Relaxed crystal structures

SnAs3 (R-3m), relaxed in r2SCAN+rVV10:
{"group": "R-3m", "cell": {"a": 7.792, "c": 10.871}, "sites": [["Sn", "6c", 0, 0, 0.2416], ["As", "18h", 0.158, 0.842, 0.5564]]}

Cd3As2 (P42/nmc), relaxed in r2SCAN+rVV10:
{"group": "P4_2/nmc", "origin": 2, "cell": {"a": 8.999, "c": 12.628}, "sites": [["Cd", "8g", 0.25, 0.0336, 0.1299], ["Cd", "8g", 0.25, 0.508, 0.397], ["Cd", "8g", 0.25, 0.529, 0.8526], ["As", "4c", 0.75, 0.25, 0.0089], ["As", "4d", 0.25, 0.25, 0.4903], ["As", "8f", 0.0074, 0.9926, 0.25]]}

Cd3As2 (Ia-3), relaxed in r2SCAN+rVV10:
{"group": "Ia-3", "cell": {"a": 12.684}, "sites": [["Cd", "48e", 0.3954, 0.1463, 0.3719], ["As", "8b", 0.25, 0.25, 0.25], ["As", "24d", 0.9833, 0, 0.25]]}

Cd5Sn (P-6m2), relaxed in r2SCAN+rVV10:
{"group": "P-6m2", "cell": {"a": 3.154, "c": 15.46}, "sites": [["Cd", "1a", 0, 0, 0], ["Cd", "2g", 0, 0, 0.3206], ["Cd", "2h", "1/3", "2/3", 0.1595], ["Sn", "1d", "1/3", "2/3", 0.5]]}
